Relaxed structures: P21/c ZrO2(110) on I41/amd HfSiO4(110)

2 cells of ZrO2(110) on 3 of HfSiO4(110), with [001] along [1-1-1]; the film is strained by +4.8% and +2.2% in the plane and −2.4% along its normal. The learned potential PET-MAD placed the film on the substrate, for up to three pairs of terminations. DFT then relaxed up to 6 Å on each side of the interface, with the rest of the substrate held and the rest of the film rigid, and the same atoms of each slab alone.

The strained slab of P21/c ZrO2(110) alone (80 O and 40 Zr atoms), relaxed in r2SCAN+rVV10:
120
Lattice="5.5123 0 0 -1.3502 15.0457 0 0 0 30.24" pbc="T T F"
O 4.157 3.268 7.027
O 3.481 10.791 7.026
O 1.182 3.201 7.108
O 0.507 10.724 7.108
O 3.795 0.223 7.169
O 3.119 7.746 7.169
O 0.239 7.059 7.327
O -0.436 14.581 7.327
Zr 0.043 4.937 7.406
Zr -0.632 12.459 7.406
Zr 5.365 1.499 7.517
Zr 4.689 9.022 7.517
O 1.73 5.239 8.485
O 1.055 12.762 8.485
Zr 2.749 3.368 8.57
Zr 2.074 10.89 8.57
Zr 1.952 7.335 8.679
Zr 1.277 14.858 8.679
O 1.422 1.552 9.013
O 4.404 4.872 8.953
O 0.746 9.074 9.013
O 3.729 12.395 8.953
O 4.198 1.735 9.182
O 3.523 9.258 9.182
O 3.108 6.926 10.457
O 2.433 14.448 10.457
O 0.323 6.882 10.589
O -0.352 14.405 10.588
O 2.796 3.793 10.653
O 2.12 11.316 10.653
Zr -0.089 1.182 10.812
Zr -0.765 8.705 10.812
Zr 4.562 5.154 10.983
Zr 3.887 12.677 10.983
O 0.009 3.297 11.149
O -0.666 10.82 11.149
O 1.647 1.44 11.973
O 0.971 8.963 11.973
Zr 1.889 7.093 12.202
Zr 1.214 14.616 12.202
Zr 1.75 3.513 12.375
Zr 1.075 11.036 12.375
O 4.363 0.883 12.477
O 3.688 8.406 12.477
O 0.587 5.347 12.589
O -0.089 12.87 12.589
O 3.329 5.338 12.674
O 2.653 12.861 12.674
O 3.037 3.043 14.016
O 2.362 10.566 14.016
O 0.267 3.035 14.1
O -0.408 10.558 14.1
O 2.003 7.5 14.213
O 1.328 15.023 14.213
Zr 4.615 4.87 14.315
Zr 3.94 12.393 14.315
Zr 4.476 1.29 14.489
Zr 3.801 8.813 14.489
O 4.72 6.942 14.717
O 4.045 14.465 14.717
O 0.876 5.094 15.524
O 0.201 12.617 15.524
Zr 1.794 3.224 15.752
Zr 1.119 10.747 15.752
Zr 0.98 7.167 15.926
Zr 0.304 14.69 15.926
O 3.592 4.537 16.027
O 2.917 12.06 16.027
O 0.491 1.479 16.14
O -0.184 9.002 16.14
O 3.233 1.47 16.224
O 2.558 8.993 16.224
O 2.266 6.698 17.567
O 1.591 14.221 17.567
O -0.504 6.69 17.651
O -1.179 14.213 17.651
O 1.908 3.632 17.764
O 1.233 11.155 17.764
Zr 4.52 1.002 17.866
Zr 3.845 8.525 17.866
Zr 3.705 4.945 18.039
Zr 3.03 12.468 18.039
O 4.624 3.074 18.268
O 3.949 10.597 18.268
O 0.744 1.216 19.083
O 0.069 8.739 19.083
Zr 1.032 6.886 19.252
Zr 0.357 14.409 19.252
Zr 0.845 3.335 19.428
Zr 0.17 10.858 19.428
O 3.47 0.716 19.586
O -0.24 5.156 19.649
O 2.795 8.239 19.586
O -0.916 12.679 19.649
O 2.486 5.109 19.784
O 1.811 12.632 19.784
O 2.063 2.773 21.06
O 1.388 10.296 21.06
O 4.832 2.957 21.225
O 4.157 10.48 21.225
O 1.183 7.175 21.282
O 0.508 14.698 21.282
Zr 3.644 4.697 21.57
Zr 2.969 12.22 21.57
Zr 3.527 1.146 21.672
Zr 2.852 8.669 21.672
O 3.854 6.799 21.776
O 3.179 14.322 21.776
Zr 0.909 3.014 22.722
Zr 0.234 10.537 22.722
Zr 0.049 7.109 22.834
Zr -0.626 14.632 22.834
O -0.147 4.974 22.908
O -0.822 12.496 22.908
O 5.107 1.317 23.138
O 2.482 4.283 23.089
O 4.432 8.839 23.138
O 1.807 11.806 23.089
O 2.126 1.24 23.222
O 1.451 8.763 23.222
